Relaxed point defects in CuGeTeAs (Pmn21)

Each is one defect in a periodic cell, named by the atoms that it adds and removes. Nearby atoms may have rearranged, and its site needn't be the most stable one. Unless it was free, the lattice is the bulk crystal's, which may come from another functional.

One Te vacancy (As12Cu12Ge12Te11), relaxed in r2SCAN+rVV10:
47
Lattice="0 8.1812 -5.728 0 16.3624 0 12.2896 0 0" pbc="T T T"
Cu 0 15.227 -5.668
Ge 0 19.546 -5.697
Cu 4.097 23.39 -5.725
Cu 8.192 23.39 -5.725
Ge 0 10.926 -5.36
Te 4.071 9.193 -4.367
Te 8.218 9.193 -4.367
As 0 13.266 -4.41
As 4.082 13.394 -4.327
As 8.207 13.394 -4.327
Te 0 17.359 -4.289
Te 4.09 17.374 -4.323
Te 8.199 17.374 -4.323
As 4.077 21.545 -4.307
As 8.213 21.545 -4.307
As 0 21.529 -4.247
Ge 6.145 5.009 -2.878
Cu 6.145 9.316 -2.898
Ge 1.994 13.246 -2.904
Ge 6.145 13.209 -2.888
Ge 10.296 13.246 -2.904
Cu 6.145 17.501 -2.865
Ge 2.049 4.972 -2.807
Ge 10.24 4.972 -2.807
Cu 2.056 17.575 -2.845
Cu 10.233 17.575 -2.845
Cu 2.264 9.342 -2.689
Cu 10.026 9.342 -2.689
As 6.145 3.007 -1.458
Te 2.009 7.195 -1.452
Te 6.145 7.194 -1.465
Te 10.281 7.195 -1.452
As 6.145 11.184 -1.487
As 2.016 11.259 -1.452
As 10.273 11.259 -1.452
Te 2.066 15.426 -1.466
Te 6.145 15.374 -1.455
Te 10.224 15.426 -1.466
As 1.969 3.007 -1.352
As 10.321 3.007 -1.352
Cu 0 14.882 -0.214
Ge 4.069 3.212 -0.034
Ge 8.22 3.212 -0.034
Cu 4.084 7.078 -0.011
Cu 8.205 7.078 -0.011
Ge 4.099 11.367 -0.018
Ge 8.191 11.367 -0.018
